Relaxed point defects in Ba2HfGeO6 (Fm-3m)

Each is one defect in a periodic cell, named by the atoms that it adds and removes. Nearby atoms may have rearranged, and its site needn't be the most stable one. Unless it was free, the lattice is the bulk crystal's, which may come from another functional.

K in place of one Ba atom (Ba11Ge6Hf6KO36, charge +1), loosely relaxed in r2SCAN:
60
Lattice="8.0622 -4.0311 4.0311 8.0622 4.0311 -4.0311 4.0311 8.0622 4.0311" pbc="T T T"
Ba 10.054 2.041 -2.002
O 7.946 3.906 -1.931
K 10.131 6.077 -1.9
Ge 4.229 0.045 0.006
O 13.968 0.032 -0.013
O 4.087 1.919 -0.023
O 12.081 1.955 -0.019
O 8.057 2.063 0.047
O 14.275 3.918 -0.022
Hf 3.994 4.006 0.017
O 6.083 4.029 0.028
Ge 8.046 4.027 -0.016
O 10.011 4.006 -0.016
Hf 12.068 4.034 -0.031
O 8.043 5.963 -0.017
O 12.143 6.095 0.019
Hf 8.085 8.019 -0.048
Ge 12.092 8.005 -0.017
O 10.149 8.065 0.033
O 12.11 9.924 -0.007
Hf 11.882 11.867 0.02
O 1.687 0.543 0.052
O 4.045 0 1.893
O 12.078 -0.013 1.934
O 16.123 4.017 1.887
O 8.057 4.064 1.938
Ba 10.097 2.049 2.011
Ba 14.106 2.006 2.039
Ba 6.038 2.051 2.018
Ba 6.031 6.042 1.962
Ba 10.091 6.025 1.962
Ba 14.101 6.036 2.008
O 12.107 8.045 1.956
Ba 10.043 10.035 2.041
O 8.084 -0.053 2.134
O 4.025 4.027 2.085
O 12.1 4.027 2.059
O 8.019 8.062 2.126
O 16.113 8.093 2.068
O 9.977 0.062 4.012
Ge 8.1 0.205 4.021
O 8.04 2.035 4.015
O 12.082 2.078 4.005
O 5.974 4.036 4.02
Ge 12.083 4.019 4.025
O 14.042 4.017 4.025
Hf 8.033 4.099 4.021
O 10.125 4.074 4.006
O 12.106 5.96 4.041
O 16.139 6.106 3.99
O 7.948 6.225 4.032
O 10.083 8.027 4.024
Hf 12.14 8.055 4.017
O 14.186 8.075 4.006
Ge 16.089 8.07 4.017
O 8.651 -2.373 4.095
Ba 10.043 1.975 5.996
O 12.024 3.959 5.98
Ba 10.095 6.031 6.035
Ba 14.14 6.047 5.969

K in place of one Ba atom (Ba25Ge13Hf13KO78, charge -1), relaxed in r2SCAN:
130
Lattice="12.0933 0 -4.0311 4.0311 -12.0933 0 0 4.0311 -12.0933" pbc="T T T"
O 12.091 -8.062 -14.18
O 12.091 0.001 -14.178
Ba 10.075 -6.041 -14.105
Ba 14.128 -6.047 -14.108
Ba 10.065 -2.026 -14.098
Ba 10.081 2.02 -14.113
O 12.092 -4.031 -14.038
O 8.06 -0.001 -14.037
O 6.121 -8.078 -12.11
Ge 8.051 -8.052 -12.084
O 10.009 -8.065 -12.097
Hf 12.091 -8.06 -12.094
O 14.176 -8.066 -12.092
Hf 4.057 -8.034 -12.066
O 8.077 -6.122 -12.11
O 4.013 -5.969 -12.109
O 12.092 -5.978 -12.093
Hf 8.032 -4.059 -12.064
Ge 4.039 -4.04 -12.085
O 5.969 -4.015 -12.109
O 10.147 -4.033 -12.092
Ge 12.093 -4.035 -12.093
O 14.038 -4.034 -12.095
O 4.026 -2.083 -12.098
O 12.092 -2.088 -12.093
O 8.059 -1.945 -12.091
O 1.943 0 -12.094
Hf 4.029 0 -12.092
O 6.115 -0.002 -12.093
Ge 8.059 -0.003 -12.092
O 10.005 0 -12.092
Hf 12.093 0.001 -12.094
O 8.06 1.944 -12.094
O 4.032 2.084 -12.097
O 12.09 2.082 -12.089
O 8.077 -8.077 -10.153
O 4.014 -4.015 -10.155
K 6.046 -6.046 -10.078
Ba 10.053 -6.047 -10.079
Ba 14.11 -6.042 -10.083
O 12.093 -4.031 -10.148
Ba 2.019 -2.017 -10.073
Ba 6.044 -2.038 -10.078
Ba 10.074 -2.02 -10.082
O 8.062 0 -10.148
Ba 2.014 2.038 -10.079
Ba 6.041 2.019 -10.074
Ba 10.077 2.019 -10.079
O 4.014 -8.078 -10.002
O 12.09 -8.061 -10.008
O 8.078 -4.014 -10
O 4.03 0 -10.009
O 12.094 0 -10.009
O 12.091 -10.005 -8.062
Ge 4.039 -8.052 -8.072
O 10.146 -8.06 -8.064
Ge 12.088 -8.06 -8.064
O 14.035 -8.061 -8.063
Hf 8.033 -8.033 -8.091
O 12.091 -6.116 -8.062
Hf 4.059 -4.059 -8.091
Ge 8.053 -4.039 -8.07
O 10.011 -4.026 -8.058
Hf 12.091 -4.031 -8.062
O 8.065 -2.081 -8.059
O 4.032 -1.944 -8.064
O 12.095 -1.944 -8.063
O 2.085 0 -8.063
Ge 4.031 0.001 -8.066
O 5.976 0.002 -8.063
Hf 8.061 -0.001 -8.063
O 10.149 0.001 -8.064
Ge 12.096 0.001 -8.062
O 4.028 1.946 -8.066
O 5.97 -8.077 -8.046
O 4.014 -6.123 -8.048
O 8.078 -5.969 -8.045
O 6.123 -4.015 -8.047
Ba 10.065 -10.066 -6.057
O 4.026 -8.065 -6.115
O 12.091 -8.06 -6.118
Ba 6.044 -6.046 -6.069
O 8.066 -4.026 -6.113
Ba 2.025 -2.025 -6.058
Ba 6.042 -2.017 -6.052
O 4.031 0.001 -6.119
O 12.095 0.002 -6.119
Ba 6.051 -10.074 -6.049
Ba 14.112 -10.081 -6.044
O 8.058 -8.06 -5.976
Ba 10.072 -6.05 -6.05
Ba 14.109 -6.047 -6.046
O 4.032 -4.032 -5.977
O 12.093 -4.031 -5.974
Ba 10.085 -2.005 -6.038
O 8.06 0.003 -5.977
O 4.03 -10.148 -4.033
O 12.092 -10.145 -4.034
O 8.061 -10.006 -4.03
Hf 4.031 -8.062 -4.032
O 6.114 -8.062 -4.032
Ge 8.057 -8.061 -4.031
O 10.004 -8.06 -4.031
Hf 12.093 -8.062 -4.03
O 14.174 -8.058 -4.034
O 8.06 -6.115 -4.031
O 4.03 -5.976 -4.032
O 12.092 -5.976 -4.028
O 2.086 -4.031 -4.033
Ge 4.032 -4.032 -4.035
O 5.976 -4.028 -4.032
Hf 8.06 -4.031 -4.033
O 10.147 -4.031 -4.029
Ge 12.092 -4.03 -4.027
O 4.031 -2.086 -4.033
O 12.093 -2.087 -4.029
O 8.06 -1.942 -4.03
O 1.946 -0.001 -4.031
Hf 4.029 0.002 -4.03
O 6.115 0.003 -4.032
Ge 8.061 0.004 -4.031
O 10.005 0.004 -4.03
O 8.057 -8.063 -2.086
O 4.03 -4.03 -2.088
Ba 6.044 -10.077 -1.994
Ba 6.049 -6.051 -2.014
Ba 2.01 -2.011 -2.012
Ba 6.043 -2.014 -2.013
O 4.025 -8.059 -1.949
O 4.033 -0.002 -1.948
